Relaxed surfaces of YGa3B4O12 (R32)

Miller indices refer to the conventional cell with roughly a = 9.5 Å, c = 7.5 Å. A slab's termination, or an adsorbate's site, needn't be the most stable one. Unless it was free, the lattice is the bulk crystal's, which may come from another functional.

A (10-11) slab (8 B, 6 Ga, 24 O and 2 Y atoms), relaxed in r2SCAN with the first 19 atoms held:
40
Lattice="5.9923 0 0 -1.4595 5.8119 0 0 0 25.513" pbc="T T F"
O 0.077 4.647 10.697
B 4.201 1.135 10.909
O 5.298 0.324 11.043
Ga 1.187 0.738 11.203
Y 3.073 3.941 11.203
O 1.131 2.663 11.363
B 0.077 3.53 11.497
O 3.118 0.863 11.709
O 5.016 3.378 12.361
O 1.163 0.372 13.152
O 2.055 4.474 13.23
Ga 3.073 0.491 13.673
B 0.077 0.099 13.954
O 4.984 0.946 13.954
O 3.029 2.471 13.954
B 1.945 3.316 13.954
Ga 4.959 2.909 14.235
O 0.848 2.927 14.679
O 4.61 4.791 14.756
O 4.962 0.596 7.734
O 2.709 2.335 7.674
Ga 4.49 2.312 8.24
O 4.55 4.344 8.303
B 3.439 5.221 8.331
B 1.617 1.98 8.358
O 0.471 2.818 8.352
Ga 0.425 4.714 8.819
O 2.345 4.767 9.11
O 1.556 0.815 9.17
O 4.134 2.239 10.11
O 2.595 0.269 15.575
O 4.511 2.749 16.186
B 1.275 5.058 16.513
Ga 4.379 4.775 16.616
Y 1.823 2.135 16.701
O 2.486 4.383 16.741
O -0.205 0.891 17.014
B 4.598 1.654 17.068
O 0.192 4.56 17.189
O 3.529 1.439 17.851

A (01-12) slab (16 B, 12 Ga, 48 O and 4 Y atoms), relaxed in r2SCAN:
80
Lattice="5.9923 0 0 0 9.4503 0 0 0 29.4581" pbc="T T F"
O 3.12 7.379 7.617
B 1.922 6.654 7.743
O 1.969 5.308 7.841
O 0.652 7.31 7.905
Ga 4.832 6.984 8.259
O 5.665 3.528 9.098
O 5.686 0.615 9.167
B 4.547 0.001 9.586
B 4.634 4.175 9.598
O 4.632 5.604 9.618
Y 1.526 4.466 9.662
Ga 1.396 0.415 9.83
O 4.558 8.087 9.796
O 3.334 0.701 9.851
O 3.529 3.587 10.214
O 1.446 2.024 10.844
O 2.211 6.464 10.781
Ga 4.108 6.762 11.178
B 1.18 7.231 11.221
O 1.162 8.616 11.165
Ga 3.409 2.107 11.416
B 0.315 2.574 11.474
O 0.405 3.897 11.731
O 5.268 1.728 11.797
O 0.074 6.67 11.81
O 3.998 8.248 12.431
O 4.093 5.379 12.57
O 2.886 0.811 12.894
O 3.012 3.293 12.972
B 3.006 4.673 13.038
B 2.934 8.885 13.006
Ga 0.016 5.147 13.088
Y 5.956 9.325 13.063
O 1.931 5.343 13.58
O 1.928 8.267 13.715
O 0.76 1.796 14.133
Ga 2.626 2.058 14.482
B 5.642 2.509 14.483
O 5.526 3.87 14.468
O 5.972 6.493 14.578
O 4.553 1.768 14.88
Ga 1.906 6.783 14.976
B 4.883 7.234 14.975
O 4.999 8.595 14.99
O 3.773 6.522 15.325
O 2.605 3.542 15.743
O 2.602 0.618 15.878
Ga 4.517 0.422 16.37
Y 4.57 4.6 16.395
B 1.527 9.398 16.42
B 1.599 4.16 16.452
O 1.521 8.018 16.486
O 1.647 5.537 16.564
O 0.44 0.653 16.888
O 0.535 3.523 17.027
O 4.459 1.945 17.648
O 5.258 6.453 17.661
O 4.128 8.622 17.727
Ga 1.124 6.832 18.042
B 4.218 7.299 17.984
B 3.353 2.506 18.237
Ga 0.425 2.037 18.28
O 3.371 3.891 18.293
O 3.087 6.75 18.614
O 2.322 1.739 18.677
O 1.004 8.312 19.244
Ga 3.136 5.14 19.628
O 1.199 5.426 19.607
O 5.968 3.362 19.662
O 5.893 0.879 19.84
Y 3.007 9.191 19.796
B 5.978 4.726 19.872
B 5.891 8.9 19.86
O 4.84 5.34 20.291
O 4.86 8.253 20.36
Ga 5.693 2.259 21.199
O 2.564 0.583 21.617
O 3.881 2.585 21.553
B 2.611 1.928 21.715
O 1.412 2.654 21.841

A (11-23) slab (20 B, 15 Ga, 60 O and 5 Y atoms), relaxed in r2SCAN with the first 48 atoms held:
100
Lattice="5.9923 0 0 1.4595 14.5737 0 0 0 28.8677" pbc="T T F"
Ga 5.992 5.065 11.913
Ga 3.345 11.608 11.913
O 4.05 8.234 12.039
B 6.324 12.086 12.036
O 5.227 11.285 12.217
O 0.765 1.56 12.257
O 1.91 5.151 12.441
O 6.433 13.393 12.435
Ga 2.647 1.711 12.674
B 5.661 2.193 12.781
B 2.996 8.701 12.781
Y 5.992 9.192 12.898
O 5.552 3.539 13.014
O 4.577 1.41 13.1
O 2.996 10.037 13.1
O 1.943 7.949 13.232
O 5.948 6.151 13.592
O 2.996 12.449 13.676
O 4.082 14.572 13.676
B 2.996 13.788 13.995
Ga 1.886 6.226 14.107
Ga 5.992 14.257 14.107
O 2.59 2.852 14.233
B 4.864 6.705 14.23
O 3.767 5.903 14.412
O 6.758 10.752 14.451
O 4.974 8.011 14.63
O 1.91 14.343 14.635
Ga 2.647 10.903 14.868
B 1.537 3.319 14.975
B 5.661 11.385 14.975
Y 4.533 3.81 15.092
O 5.552 12.731 15.209
O 1.537 4.655 15.294
O 4.577 10.602 15.294
O 0.483 2.567 15.427
O 4.488 0.769 15.786
O 1.537 7.067 15.87
O 2.623 9.19 15.87
B 1.537 8.406 16.19
Ga 0.426 0.845 16.302
Ga 4.533 8.876 16.302
B 3.405 1.323 16.424
O 2.59 12.044 16.427
O 2.308 0.522 16.606
O 5.298 5.37 16.645
O 3.514 2.63 16.824
O 6.443 8.961 16.829
O 5.923 5.008 7.898
B 4.696 5.024 8.433
O 3.845 3.891 8.638
Y 1.824 5.053 8.848
O 3.993 6.178 8.781
O 1.682 2.54 9.131
Ga 3.532 2.426 9.81
B 0.514 2.79 9.818
O 5.747 13.678 9.829
O 5.427 1.901 9.863
O 2.136 6.958 10.158
O 0.477 4.041 10.397
B 4.628 14.04 10.453
Ga 4.001 6.944 10.558
B 0.989 7.584 10.62
O 5.918 6.669 10.741
O 2.948 0.824 10.792
O 3.548 13.208 10.801
Y 1.55 14.385 10.759
O 6.826 8.853 10.937
O 1.487 11.611 11.433
O 3.055 3.228 11.525
O 4.071 5.323 11.555
B 3 4.555 11.883
Ga 1.205 5.433 16.982
B 1.544 12.541 17.129
B 4.198 6.069 17.207
O 4.127 7.37 17.325
Y 4.504 12.998 17.256
O 6.441 11.859 17.538
O 1.591 13.878 17.491
O 3.081 5.261 17.558
O 4.495 9.985 18.002
O 6.048 1.736 18.163
O 1.162 3.886 18.166
B 6.002 3.125 18.478
Ga 3.145 3.489 18.458
Ga 6.42 10.198 18.456
B 3.333 10.457 18.598
O 2.212 9.76 18.757
O 3.796 0.02 18.939
O 3.415 11.85 18.91
O 4.924 3.726 18.984
Ga 5.689 0.116 19.169
B 2.733 0.801 19.448
O 2.705 2.11 19.608
O 1.578 0.037 19.769
O 6.013 10.979 20.126
Ga 3.135 12.847 20.42
O 7.156 13.11 20.464
B 5.947 12.228 20.584
O 4.821 12.811 21.156

A (31-42) slab (24 B, 18 Ga, 72 O and 6 Y atoms), relaxed in r2SCAN with the first 57 atoms held:
120
Lattice="5.9923 0 0 0.1544 16.5083 0 0 0 29.3128" pbc="T T F"
O 5.227 0.133 11.977
O 2.055 12.138 12.033
O 3.524 14.532 11.955
Y 4.533 5.48 12.237
B 4.61 13.734 12.237
B 1.537 5.19 12.651
O 2.59 4.329 12.813
B 5.661 2.736 12.895
B 1.945 11.287 13.102
O 0.765 2.016 13.292
Ga 2.647 2.46 13.304
O 1.163 8.244 13.327
O 3.029 10.49 13.383
O 4.61 12.945 13.366
O 2.996 0.497 13.461
O 0.483 5.335 13.516
Ga 4.959 10.997 13.502
O 4.577 2.746 13.74
O 1.173 14.475 13.665
Ga 3.073 8.53 13.778
O 4.984 9.053 13.892
O 0.848 11.162 13.914
O 3.514 6.658 13.97
Y 0 0 14.174
B 0.077 8.254 14.174
B 3.151 16.219 14.588
B 1.282 13.765 14.832
O 4.204 15.358 14.75
B 3.405 5.807 15.039
O 2.379 13.045 15.229
Ga 4.261 13.489 15.241
O 2.623 2.764 15.264
O 4.488 5.011 15.321
O 0.077 7.466 15.303
Ga 0.426 5.518 15.439
O 4.61 11.526 15.399
O 2.097 16.364 15.453
O 2.633 8.996 15.602
Ga 4.533 3.051 15.715
O 0.199 13.775 15.677
O 0.451 3.573 15.829
O 4.974 1.178 15.907
O 2.308 5.683 15.851
B 1.537 2.775 16.111
Y 1.614 11.029 16.111
B 4.61 10.74 16.525
O 5.664 9.878 16.687
B 2.742 8.285 16.769
B 4.864 0.328 16.976
O 1.537 1.986 17.24
O 3.839 7.566 17.166
Ga 5.72 8.009 17.179
O 4.236 13.793 17.201
O 0.077 6.047 17.336
O 6.102 16.039 17.258
Ga 1.886 0.038 17.376
O 3.556 10.884 17.39
O 5.307 0.233 7.794
O 2.663 14.167 7.775
Y 1.436 15.84 8.524
B 4.77 15.992 8.65
B 2.736 13.518 8.931
O 5.476 14.766 8.885
O 3.714 12.579 9.356
O 3.641 16.307 9.444
O 4.185 3.201 9.626
O 0.37 11.453 9.629
O 1.76 3.247 9.687
Ga 5.56 13.129 9.653
O 4.108 8.966 9.752
O 1.713 13.815 9.858
Ga 5.97 2.793 10.038
O 0.38 0.988 10.066
B 2.969 2.794 10.182
Y 2.989 10.714 10.391
B 6.071 10.575 10.639
B 4.181 8.214 10.846
O 1.017 9.549 10.754
B 0.327 0.218 11.17
O 5.23 7.341 11.208
O 2.997 1.946 11.347
Ga 3.361 0.027 11.406
O 5.715 13.706 11.437
O 1.59 15.957 11.422
Ga 1.129 7.82 11.502
O 5.04 10.805 11.535
O 1.646 6.025 11.551
O 5.648 3.523 11.772
O 3.118 8.268 11.769
Ga 1.663 14.009 11.817
Ga 0.191 14.059 17.532
O 4.052 3.504 17.616
O 1.661 8.323 17.591
O 3.721 0.187 17.698
O 0.639 12.246 17.912
O 2.039 14.657 17.891
Y 3.165 5.586 18.128
B 3.157 13.798 18.136
B 0.115 5.373 18.529
O 1.218 4.577 18.728
B 4.148 2.719 18.811
Ga 1.19 2.748 18.968
O 5.766 8.466 19.129
B 0.477 11.429 19.063
Ga 3.571 11.196 19.25
O 3.113 12.998 19.196
O 5.408 2.335 19.271
O 5.061 5.535 19.386
O 1.595 10.632 19.357
O 2.963 2.508 19.514
Ga 1.724 8.686 19.471
O 3.575 9.306 19.747
O 5.348 11.342 19.766
O 2.197 6.902 19.891
B 4.738 8.594 20.081
B 2.117 6.116 21.115
Ga 5.087 6.169 21.214
O 4.861 7.984 21.26
O 3.319 5.63 21.575
O 0.876 5.824 21.63
